Relaxed structures: F-43m AlAs(100) on I-4 Cu2ZnSnS4(001)

4 cells of AlAs(100) on 2 of Cu2ZnSnS4(001), with [01-1] along [110]; the film is strained by −4.8% and −4.8% in the plane and +4.4% along its normal. The learned potential PET-MAD placed the film on the substrate, for up to three pairs of terminations. DFT then relaxed up to 6 Å on each side of the interface, with the rest of the substrate held and the rest of the film rigid, and the same atoms of each slab alone.

The interface (28 Al, 28 As, 20 Cu, 40 S, 10 Sn and 10 Zn atoms), relaxed in r2SCAN+rVV10:
136
Lattice="5.3958 5.3958 0 -5.3958 5.3958 0 0 0 60.48" pbc="T T F"
Sn -2.011 4.812 7.249
Cu -0.123 2.827 8.168
S 1.45 4.235 8.367
S 3.944 6.588 8.368
S -1.204 6.821 8.45
S -4.053 4.078 8.468
Zn 2.673 2.724 9.539
Cu 0.039 0.102 9.639
Zn 2.616 7.963 9.623
Cu -0.026 5.345 9.701
S 4.023 4.155 10.984
S -3.949 6.685 11.039
S -1.45 4.073 11.054
S 1.371 6.588 11.073
Sn 0.007 2.693 12.381
Cu -2.689 5.389 12.423
Cu 2.738 5.356 12.417
Sn -0.009 8.102 12.364
S -3.968 4.091 13.815
S 1.427 4.091 13.815
S -1.427 6.701 13.815
S 3.968 6.701 13.815
Zn 0 0 15.114
Cu -2.698 2.698 15.114
Cu 2.698 2.698 15.114
Zn 0 5.396 15.114
S 1.305 1.427 16.414
S -1.305 3.968 16.414
S 1.305 6.823 16.414
S -1.305 9.364 16.414
Cu 0 2.698 17.807
Sn -2.698 5.396 17.807
Sn 2.698 5.396 17.807
Cu 0 8.094 17.807
S -1.27 1.393 19.199
S 1.27 4.003 19.199
S -1.27 6.789 19.199
S 1.27 9.399 19.199
Cu 0 0 20.499
Zn -2.698 2.698 20.499
Zn 2.698 2.698 20.499
Cu 0 5.396 20.499
S -1.393 4.125 21.799
S 4.003 4.125 21.799
S -4.003 6.666 21.799
S 1.393 6.666 21.799
Sn 0 2.698 23.191
Cu -2.698 5.396 23.191
Cu 2.698 5.396 23.191
Sn 0 8.094 23.191
S -3.968 4.091 24.584
S 1.427 4.091 24.584
S -1.427 6.701 24.584
S 3.968 6.701 24.584
Zn 0 0 25.883
Cu -2.698 2.698 25.883
Cu 2.698 2.698 25.883
Zn 0 5.396 25.883
S 1.305 1.427 27.183
S -1.305 3.968 27.183
S 1.305 6.823 27.183
S -1.305 9.364 27.183
Cu -0.003 2.695 28.543
Sn -2.7 5.394 28.578
Sn 2.696 5.394 28.581
Cu -0.003 8.091 28.572
S -1.257 1.419 29.944
S 1.248 3.977 29.943
S -1.263 6.784 29.975
S 1.253 9.404 29.974
Zn 2.735 2.752 31.243
Zn 2.649 8.04 31.242
Cu 0.025 5.391 31.26
Cu 5.361 5.399 31.261
S -1.393 4.12 32.565
S 4.052 4.067 32.57
S -4.021 6.676 32.566
S 1.329 6.726 32.569
Al 2.688 5.396 33.756
Cu -0.007 8.095 33.817
Sn -0.011 2.699 34.087
Al -2.707 5.399 34.089
As -1.278 6.827 35.323
As 1.26 9.366 35.323
As 1.472 4.195 35.502
As 3.901 6.599 35.501
Al -0.101 5.475 36.895
Al -2.634 8.014 36.886
Al 2.609 8.174 36.886
Al 0.077 10.713 36.894
As 1.332 1.36 38.373
As -1.356 4.036 38.373
As 4.04 4.041 38.374
As 1.332 6.75 38.374
Al -0.013 2.697 39.862
Al -2.711 5.395 39.852
Al 2.685 5.395 39.851
Al -0.012 8.093 39.865
As 1.337 4.046 41.342
As -1.361 6.744 41.342
As 4.035 6.744 41.342
As 1.337 9.442 41.342
Al 2.686 2.697 42.822
Al -0.012 5.395 42.822
Al 5.383 5.395 42.822
Al 2.686 8.093 42.822
As 1.337 1.348 44.301
As -1.361 4.046 44.301
As 4.035 4.046 44.301
As 1.337 6.744 44.301
Al -0.012 2.697 45.781
Al -2.71 5.395 45.781
Al 2.686 5.395 45.781
Al -0.012 8.093 45.781
As 1.337 4.046 47.261
As -1.361 6.744 47.261
As 4.035 6.744 47.261
As 1.337 9.442 47.261
Al 2.686 2.697 48.741
Al -0.012 5.395 48.741
Al 5.383 5.395 48.741
Al 2.686 8.093 48.741
As 1.324 1.339 50.213
As -1.354 4.058 50.215
As 4.042 4.058 50.215
As 1.324 6.735 50.213
Al -0.018 2.693 51.726
Al -2.716 5.395 51.729
Al 2.68 5.395 51.729
Al -0.018 8.089 51.726
Al -0.026 5.388 53.172
Al 5.37 5.388 53.172
As 1.59 3.783 53.266
As -1.629 7.007 53.269
As 3.767 7.007 53.269
As 1.59 9.179 53.266

The strained slab of F-43m AlAs(100) alone (28 Al and 28 As atoms), relaxed in r2SCAN+rVV10:
56
Lattice="5.3958 5.3958 0 -5.3958 5.3958 0 0 0 32" pbc="T T F"
As -1.102 1.617 7.001
As 1.061 3.78 7.002
Al -2.719 5.397 6.957
Al 2.677 5.397 6.952
As -1.102 7.013 7.004
As 1.061 9.175 7.005
Al 2.677 2.699 8.566
Al -0.02 5.395 8.567
Al 5.375 5.397 8.566
Al 2.679 8.094 8.566
As -1.378 4.056 10.073
As 4.018 4.056 10.073
As -4.055 6.733 10.073
As 1.341 6.733 10.073
Al -0.018 2.696 11.547
Al -0.018 8.092 11.547
Al -2.716 5.394 11.565
Al 2.68 5.394 11.564
As 1.333 4.042 13.04
As -1.365 6.74 13.04
As 4.031 6.74 13.04
As 1.333 9.438 13.04
Al 2.682 2.693 14.52
Al -0.015 5.391 14.52
Al 5.38 5.391 14.52
Al 2.682 8.089 14.52
As 1.333 1.344 16
As -1.365 4.042 16
As 4.031 4.042 16
As 1.333 6.74 16
Al -0.015 2.693 17.479
Al -2.713 5.391 17.479
Al 2.682 5.391 17.479
Al -0.015 8.089 17.479
As 1.333 4.042 18.959
As -1.365 6.74 18.959
As 4.031 6.74 18.959
As 1.333 9.438 18.959
Al 2.682 2.693 20.439
Al -0.015 5.391 20.439
Al 5.38 5.391 20.439
Al 2.682 8.089 20.439
As 1.321 1.336 21.911
As -1.357 4.054 21.913
As 4.039 4.054 21.913
As 1.321 6.731 21.911
Al -0.021 2.689 23.424
Al -2.719 5.391 23.427
Al 2.676 5.391 23.427
Al -0.021 8.085 23.424
Al -0.029 5.384 24.87
Al 5.367 5.384 24.87
As 1.587 3.779 24.964
As -1.632 7.003 24.967
As 3.764 7.003 24.967
As 1.587 9.175 24.964

The interface (28 Al, 28 As, 20 Cu, 40 S, 10 Sn and 10 Zn atoms), relaxed in r2SCAN+rVV10:
136
Lattice="5.3958 5.3958 0 -5.3958 5.3958 0 0 0 60.48" pbc="T T F"
Cu 2.668 2.717 7.391
Zn 0.033 10.752 7.563
S 1.276 6.786 7.946
S -1.291 3.991 7.951
S 1.306 1.464 8.346
S -1.312 9.31 8.342
Sn -2.445 5.202 9.538
Sn 2.458 5.595 9.529
Cu -0.228 2.874 9.563
Cu 0.237 7.917 9.56
S -1.304 1.371 10.934
S 1.247 4.002 10.932
S -1.238 6.794 10.938
S 1.303 9.428 10.93
Zn -2.701 2.701 12.241
Zn 2.698 2.699 12.212
Cu 5.391 5.397 12.224
Cu 0.001 5.392 12.255
S -1.393 4.125 13.531
S 4.003 4.125 13.531
S -4.003 6.666 13.531
S 1.393 6.666 13.531
Sn 0 2.698 14.923
Cu -2.698 5.396 14.923
Cu 2.698 5.396 14.923
Sn 0 8.094 14.923
S -3.968 4.091 16.316
S 1.427 4.091 16.316
S -1.427 6.701 16.316
S 3.968 6.701 16.316
Zn 0 0 17.616
Cu -2.698 2.698 17.616
Cu 2.698 2.698 17.616
Zn 0 5.396 17.616
S 1.305 1.427 18.916
S -1.305 3.968 18.916
S 1.305 6.823 18.916
S -1.305 9.364 18.916
Cu 0 2.698 20.308
Sn -2.698 5.396 20.308
Sn 2.698 5.396 20.308
Cu 0 8.094 20.308
S -1.27 1.393 21.7
S 1.27 4.003 21.7
S -1.27 6.789 21.7
S 1.27 9.399 21.7
Cu 0 0 23
Zn -2.698 2.698 23
Zn 2.698 2.698 23
Cu 0 5.396 23
S -1.393 4.125 24.3
S 4.003 4.125 24.3
S -4.003 6.666 24.3
S 1.393 6.666 24.3
Sn 0 2.698 25.692
Cu -2.698 5.396 25.692
Cu 2.698 5.396 25.692
Sn 0 8.094 25.692
S -3.968 4.091 27.085
S 1.427 4.091 27.085
S -1.427 6.701 27.085
S 3.968 6.701 27.085
Zn 0 0.001 28.359
Cu -2.698 2.698 28.407
Cu 2.698 2.698 28.364
Zn 0 5.396 28.41
S 1.27 1.461 29.634
S -1.274 9.336 29.634
S -1.323 3.978 29.738
S 1.319 6.819 29.738
Cu 0.003 2.671 31.1
Sn 2.728 5.331 31.071
Sn -2.731 5.467 31.071
Cu -0.007 8.126 31.1
S -1.287 1.4 32.495
S 1.27 3.967 32.49
S -1.278 6.835 32.49
S 1.279 9.402 32.495
Cu -0.003 5.401 33.716
Al -0.005 0.006 33.863
Al 2.693 2.703 33.855
Zn -2.703 2.705 34.15
As -1.241 4.144 35.223
As 1.232 6.662 35.223
As 1.342 1.359 35.285
As 4.042 4.051 35.285
Al -2.636 5.352 36.734
Al 2.625 5.454 36.735
Al 0.041 8.045 36.749
Al -0.053 2.76 36.75
As 1.356 4.043 38.235
As -4.051 4.062 38.216
As 4.041 6.743 38.217
As -1.367 6.762 38.234
Al -0.005 0.006 39.709
Al -2.704 2.705 39.705
Al 2.692 2.704 39.724
Al -0.006 5.402 39.706
As 1.344 1.354 41.196
As -1.354 4.052 41.196
As 4.042 4.052 41.196
As 1.344 6.75 41.196
Al -0.005 2.703 42.676
Al -2.703 5.401 42.676
Al 2.693 5.401 42.676
Al -0.005 8.099 42.676
As -1.354 1.354 44.155
As -4.051 4.052 44.155
As 1.344 4.052 44.155
As -1.354 6.75 44.155
Al -0.005 0.005 45.635
Al -2.703 2.703 45.635
Al 2.693 2.703 45.635
Al -0.005 5.401 45.635
As 1.344 1.354 47.115
As -1.354 4.052 47.115
As 4.042 4.052 47.115
As 1.344 6.75 47.115
Al -0.005 2.703 48.594
Al -2.703 5.401 48.594
Al 2.693 5.401 48.594
Al -0.005 8.099 48.594
As -4.044 4.065 50.069
As 1.352 4.065 50.069
As -1.366 6.742 50.067
As 4.029 6.742 50.067
Al 2.688 2.699 51.58
Al -0.011 5.401 51.583
Al 5.385 5.401 51.583
Al 2.688 8.095 51.58
Al -2.716 5.394 53.026
Al 2.68 5.394 53.026
As 1.077 1.617 53.123
As -1.1 3.79 53.12
As 1.077 7.013 53.123
As -1.1 9.185 53.12
